Relaxed surfaces of ZrNi3Si2 (C2/m)

Miller indices refer to the conventional cell with roughly a = 15.0 Å, b = 3.7 Å, c = 9.1 Å, beta = 108.3°. A slab's termination, or an adsorbate's site, needn't be the most stable one. Unless it was free, the lattice is the bulk crystal's, which may come from another functional.

A (100) slab (18 Ni, 12 Si and 6 Zr atoms), relaxed in RPBE with the first 26 atoms held:
36
Lattice="3.726 0 0 0 9.1197 0 0 0 28.2482" pbc="T T F"
Si 0 3.079 6.365
Ni 0 5.387 6.597
Zr 1.863 1.051 7.016
Si 1.863 6.51 7.231
Ni 0 7.828 7.307
Ni 1.863 3.986 7.471
Ni 0 2.574 8.615
Si 0 0.251 8.914
Ni 1.863 7.95 9.155
Zr 0 5.609 9.501
Si 1.863 3.476 9.718
Ni 1.863 1.224 9.97
Ni 0 2.905 11.1
Si 1.863 6.968 11.18
Zr 0 0 11.704
Ni 1.863 4.56 11.704
Si 1.863 2.152 12.229
Ni 0 6.214 12.309
Ni 1.863 7.895 13.439
Si 1.863 5.643 13.691
Zr 0 3.511 13.908
Ni 1.863 1.144 14.301
Si 0 8.859 14.576
Ni 0 6.571 14.809
Ni 1.863 4.934 15.789
Si 1.863 2.645 16.022
Ni 0 1.202 16.351
Zr 1.863 8.045 16.681
Si 0 5.864 16.92
Ni 0 3.62 17.036
Ni 1.863 5.262 18.318
Si 0 0.288 18.538
Zr 1.863 2.33 18.755
Ni 0 6.906 18.884
Ni 1.863 8.388 19.218
Si 0 4.42 19.311

A (100) slab with Cl added as an adsorbate (1 Cl, 36 Ni, 24 Si and 12 Zr atoms), relaxed in RPBE with the first 52 atoms held:
73
Lattice="7.4521 0 0 0 9.1197 0 0 0 28.2482" pbc="T T F"
Si 0 4.446 6.438
Si 3.726 4.446 6.438
Ni 1.863 8.431 6.543
Ni 5.589 8.431 6.543
Ni 0 6.943 6.878
Ni 3.726 6.943 6.878
Zr 1.863 2.359 6.992
Zr 5.589 2.359 6.992
Si 0 0.32 7.251
Si 3.726 0.32 7.251
Ni 1.863 5.292 7.432
Ni 5.589 5.292 7.432
Ni 0 3.635 8.707
Ni 3.726 3.635 8.707
Si 0 5.876 8.828
Si 3.726 5.876 8.828
Zr 1.863 8.058 9.076
Zr 5.589 8.058 9.076
Ni 0 1.241 9.452
Ni 3.726 1.241 9.452
Si 1.863 2.645 9.726
Si 5.589 2.645 9.726
Ni 1.863 4.934 9.959
Ni 5.589 4.934 9.959
Ni 0 6.571 10.939
Ni 3.726 6.571 10.939
Si 0 8.859 11.173
Si 3.726 8.859 11.173
Ni 1.863 1.144 11.447
Ni 5.589 1.144 11.447
Zr 0 3.511 11.841
Zr 3.726 3.511 11.841
Si 1.863 5.643 12.057
Si 5.589 5.643 12.057
Ni 1.863 7.895 12.309
Ni 5.589 7.895 12.309
Ni 0 6.214 13.439
Ni 3.726 6.214 13.439
Si 1.863 2.152 13.519
Si 5.589 2.152 13.519
Zr 0 0 14.044
Zr 3.726 0 14.044
Ni 1.863 4.56 14.044
Ni 5.589 4.56 14.044
Ni 0 2.905 14.648
Ni 3.726 2.905 14.648
Si 1.863 6.968 14.569
Si 5.589 6.968 14.569
Ni 1.863 1.224 15.779
Ni 5.589 1.224 15.779
Si 1.863 3.476 16.03
Si 5.589 3.476 16.03
Zr 3.727 5.617 16.276
Zr 7.451 5.625 16.323
Ni 1.852 7.954 16.616
Ni 5.6 7.954 16.617
Si 0 0.249 16.814
Si 3.726 0.268 16.858
Ni 0 2.552 17.132
Ni 3.726 2.586 17.139
Ni 1.884 4.009 18.265
Ni 5.567 4.008 18.265
Ni 3.726 7.813 18.435
Si 1.88 6.476 18.475
Si 5.572 6.476 18.475
Ni 0 7.847 18.484
Zr 1.851 1.042 18.782
Zr 5.601 1.042 18.781
Ni 0 5.428 19.165
Ni 3.726 5.378 19.194
Si 0 3.2 19.306
Si 3.726 3.057 19.391
Cl -0.001 9.069 20.48

A (100) slab with Cl added as an adsorbate (1 Cl, 36 Ni, 24 Si and 12 Zr atoms), relaxed in RPBE with the first 52 atoms held:
73
Lattice="7.4521 0 0 0 9.1197 0 0 0 28.2482" pbc="T T F"
Si 0 3.079 6.365
Si 3.726 3.079 6.365
Ni 0 5.387 6.597
Ni 3.726 5.387 6.597
Zr 1.863 1.051 7.016
Zr 5.589 1.051 7.016
Si 1.863 6.51 7.231
Si 5.589 6.51 7.231
Ni 0 7.828 7.307
Ni 3.726 7.828 7.307
Ni 1.863 3.986 7.471
Ni 5.589 3.986 7.471
Ni 0 2.574 8.615
Ni 3.726 2.574 8.615
Si 0 0.251 8.914
Si 3.726 0.251 8.914
Ni 1.863 7.95 9.155
Ni 5.589 7.95 9.155
Zr 0 5.609 9.501
Zr 3.726 5.609 9.501
Si 1.863 3.476 9.718
Si 5.589 3.476 9.718
Ni 1.863 1.224 9.97
Ni 5.589 1.224 9.97
Ni 0 2.905 11.1
Ni 3.726 2.905 11.1
Si 1.863 6.968 11.18
Si 5.589 6.968 11.18
Zr 0 0 11.704
Zr 3.726 0 11.704
Ni 1.863 4.56 11.704
Ni 5.589 4.56 11.704
Si 1.863 2.152 12.229
Si 5.589 2.152 12.229
Ni 0 6.214 12.309
Ni 3.726 6.214 12.309
Ni 1.863 7.895 13.439
Ni 5.589 7.895 13.439
Si 1.863 5.643 13.691
Si 5.589 5.643 13.691
Zr 0 3.511 13.908
Zr 3.726 3.511 13.908
Ni 1.863 1.144 14.301
Ni 5.589 1.144 14.301
Si 0 8.859 14.576
Si 3.726 8.859 14.576
Ni 0 6.571 14.809
Ni 3.726 6.571 14.809
Ni 1.863 4.934 15.789
Ni 5.589 4.934 15.789
Si 1.863 2.645 16.022
Si 5.589 2.645 16.022
Ni 0.015 1.212 16.33
Ni 3.711 1.212 16.33
Zr 5.589 8.057 16.595
Zr 1.863 8.072 16.656
Si 3.732 5.873 16.941
Si 7.446 5.873 16.941
Ni 0.006 3.618 17.014
Ni 3.721 3.618 17.014
Ni 1.863 5.098 18.271
Ni 5.589 5.691 18.447
Si 3.75 0.241 18.457
Si 7.428 0.241 18.457
Zr 5.589 2.34 18.717
Ni 0.355 7.037 18.827
Ni 3.371 7.037 18.827
Zr 1.863 2.353 18.91
Ni 5.589 8.212 19.103
Si 3.809 4.492 19.253
Si 7.369 4.492 19.253
Ni 1.863 8.891 19.653
Cl 1.863 1.399 21.292

A (100) slab with Cl added as an adsorbate (1 Cl, 36 Ni, 24 Si and 12 Zr atoms), relaxed in RPBE with the first 52 atoms held:
73
Lattice="7.4521 0 0 0 9.1197 0 0 0 28.2482" pbc="T T F"
Si 0 4.446 6.438
Si 3.726 4.446 6.438
Ni 1.863 8.431 6.543
Ni 5.589 8.431 6.543
Ni 0 6.943 6.878
Ni 3.726 6.943 6.878
Zr 1.863 2.359 6.992
Zr 5.589 2.359 6.992
Si 0 0.32 7.251
Si 3.726 0.32 7.251
Ni 1.863 5.292 7.432
Ni 5.589 5.292 7.432
Ni 0 3.635 8.707
Ni 3.726 3.635 8.707
Si 0 5.876 8.828
Si 3.726 5.876 8.828
Zr 1.863 8.058 9.076
Zr 5.589 8.058 9.076
Ni 0 1.241 9.452
Ni 3.726 1.241 9.452
Si 1.863 2.645 9.726
Si 5.589 2.645 9.726
Ni 1.863 4.934 9.959
Ni 5.589 4.934 9.959
Ni 0 6.571 10.939
Ni 3.726 6.571 10.939
Si 0 8.859 11.173
Si 3.726 8.859 11.173
Ni 1.863 1.144 11.447
Ni 5.589 1.144 11.447
Zr 0 3.511 11.841
Zr 3.726 3.511 11.841
Si 1.863 5.643 12.057
Si 5.589 5.643 12.057
Ni 1.863 7.895 12.309
Ni 5.589 7.895 12.309
Ni 0 6.214 13.439
Ni 3.726 6.214 13.439
Si 1.863 2.152 13.519
Si 5.589 2.152 13.519
Zr 0 0 14.044
Zr 3.726 0 14.044
Ni 1.863 4.56 14.044
Ni 5.589 4.56 14.044
Ni 0 2.905 14.648
Ni 3.726 2.905 14.648
Si 1.863 6.968 14.569
Si 5.589 6.968 14.569
Ni 1.863 1.224 15.779
Ni 5.589 1.224 15.779
Si 1.863 3.476 16.03
Si 5.589 3.476 16.03
Zr 3.731 5.616 16.304
Zr 7.448 5.616 16.304
Ni 1.863 7.954 16.608
Ni 5.589 7.965 16.604
Si 0.019 0.272 16.86
Si 3.707 0.272 16.86
Ni 3.73 2.58 17.127
Ni 7.448 2.58 17.127
Ni 1.863 3.985 18.278
Ni 5.589 4.009 18.267
Ni 0.001 7.801 18.424
Ni 3.725 7.801 18.424
Si 1.863 6.46 18.485
Si 5.589 6.499 18.504
Zr 5.589 1.092 18.71
Zr 1.863 1.032 18.947
Ni 3.73 5.391 19.168
Ni 7.448 5.391 19.168
Si 3.736 3.107 19.358
Si 7.442 3.107 19.358
Cl 1.863 0.124 21.165

A (100) slab with OH added as an adsorbate (1 H, 36 Ni, 1 O, 24 Si and 12 Zr atoms), relaxed in RPBE with the first 52 atoms held:
74
Lattice="7.4521 0 0 0 9.1197 0 0 0 28.2482" pbc="T T F"
Si 0 4.446 6.438
Si 3.726 4.446 6.438
Ni 1.863 8.431 6.543
Ni 5.589 8.431 6.543
Ni 0 6.943 6.878
Ni 3.726 6.943 6.878
Zr 1.863 2.359 6.992
Zr 5.589 2.359 6.992
Si 0 0.32 7.251
Si 3.726 0.32 7.251
Ni 1.863 5.292 7.432
Ni 5.589 5.292 7.432
Ni 0 3.635 8.707
Ni 3.726 3.635 8.707
Si 0 5.876 8.828
Si 3.726 5.876 8.828
Zr 1.863 8.058 9.076
Zr 5.589 8.058 9.076
Ni 0 1.241 9.452
Ni 3.726 1.241 9.452
Si 1.863 2.645 9.726
Si 5.589 2.645 9.726
Ni 1.863 4.934 9.959
Ni 5.589 4.934 9.959
Ni 0 6.571 10.939
Ni 3.726 6.571 10.939
Si 0 8.859 11.173
Si 3.726 8.859 11.173
Ni 1.863 1.144 11.447
Ni 5.589 1.144 11.447
Zr 0 3.511 11.841
Zr 3.726 3.511 11.841
Si 1.863 5.643 12.057
Si 5.589 5.643 12.057
Ni 1.863 7.895 12.309
Ni 5.589 7.895 12.309
Ni 0 6.214 13.439
Ni 3.726 6.214 13.439
Si 1.863 2.152 13.519
Si 5.589 2.152 13.519
Zr 0 0 14.044
Zr 3.726 0 14.044
Ni 1.863 4.56 14.044
Ni 5.589 4.56 14.044
Ni 0 2.905 14.648
Ni 3.726 2.905 14.648
Si 1.863 6.968 14.569
Si 5.589 6.968 14.569
Ni 1.863 1.224 15.779
Ni 5.589 1.224 15.779
Si 1.863 3.476 16.03
Si 5.589 3.476 16.03
Zr 0 5.632 16.33
Zr 3.726 5.626 16.278
Ni 1.863 7.95 16.616
Ni 5.59 7.95 16.616
Si 0 0.243 16.776
Si 3.726 0.27 16.865
Ni 0 2.541 17.145
Ni 3.726 2.583 17.14
Ni 1.885 4.005 18.268
Ni 5.567 4.006 18.268
Ni 0 7.829 18.44
Si 1.884 6.481 18.501
Si 5.568 6.481 18.501
Ni 3.726 7.825 18.457
Zr 1.804 0.978 18.791
Zr 5.649 0.979 18.791
Ni 0 5.442 19.184
Ni 3.726 5.36 19.202
Si 0 3.227 19.314
Si 3.726 3.017 19.387
O 0.001 0.138 19.986
H 0.001 8.82 20.853

A (100) slab with OH added as an adsorbate (1 H, 36 Ni, 1 O, 24 Si and 12 Zr atoms), relaxed in RPBE with the first 52 atoms held:
74
Lattice="7.4521 0 0 0 9.1197 0 0 0 28.2482" pbc="T T F"
Si 0 4.446 6.438
Si 3.726 4.446 6.438
Ni 1.863 8.431 6.543
Ni 5.589 8.431 6.543
Ni 0 6.943 6.878
Ni 3.726 6.943 6.878
Zr 1.863 2.359 6.992
Zr 5.589 2.359 6.992
Si 0 0.32 7.251
Si 3.726 0.32 7.251
Ni 1.863 5.292 7.432
Ni 5.589 5.292 7.432
Ni 0 3.635 8.707
Ni 3.726 3.635 8.707
Si 0 5.876 8.828
Si 3.726 5.876 8.828
Zr 1.863 8.058 9.076
Zr 5.589 8.058 9.076
Ni 0 1.241 9.452
Ni 3.726 1.241 9.452
Si 1.863 2.645 9.726
Si 5.589 2.645 9.726
Ni 1.863 4.934 9.959
Ni 5.589 4.934 9.959
Ni 0 6.571 10.939
Ni 3.726 6.571 10.939
Si 0 8.859 11.173
Si 3.726 8.859 11.173
Ni 1.863 1.144 11.447
Ni 5.589 1.144 11.447
Zr 0 3.511 11.841
Zr 3.726 3.511 11.841
Si 1.863 5.643 12.057
Si 5.589 5.643 12.057
Ni 1.863 7.895 12.309
Ni 5.589 7.895 12.309
Ni 0 6.214 13.439
Ni 3.726 6.214 13.439
Si 1.863 2.152 13.519
Si 5.589 2.152 13.519
Zr 0 0 14.044
Zr 3.726 0 14.044
Ni 1.863 4.56 14.044
Ni 5.589 4.56 14.044
Ni 0 2.905 14.648
Ni 3.726 2.905 14.648
Si 1.863 6.968 14.569
Si 5.589 6.968 14.569
Ni 1.863 1.224 15.779
Ni 5.589 1.224 15.779
Si 1.863 3.476 16.03
Si 5.589 3.476 16.03
Zr 0 5.626 16.28
Zr 3.726 5.623 16.303
Ni 1.867 7.947 16.594
Ni 5.585 7.947 16.594
Si 0 0.246 16.823
Si 3.726 0.24 16.803
Ni 0 2.549 17.166
Ni 3.726 2.562 17.152
Ni 1.885 4.024 18.28
Ni 5.567 4.024 18.28
Ni 0 7.815 18.409
Si 1.875 6.528 18.539
Si 5.577 6.528 18.54
Ni 3.726 7.873 18.462
Zr 1.893 0.997 18.727
Zr 5.559 0.996 18.727
Ni 3.726 5.404 19.194
Si 0 3.273 19.284
Ni 0 5.483 19.268
Si 3.726 3.065 19.404
O 0 1.713 20.274
H 0.003 1.787 21.246
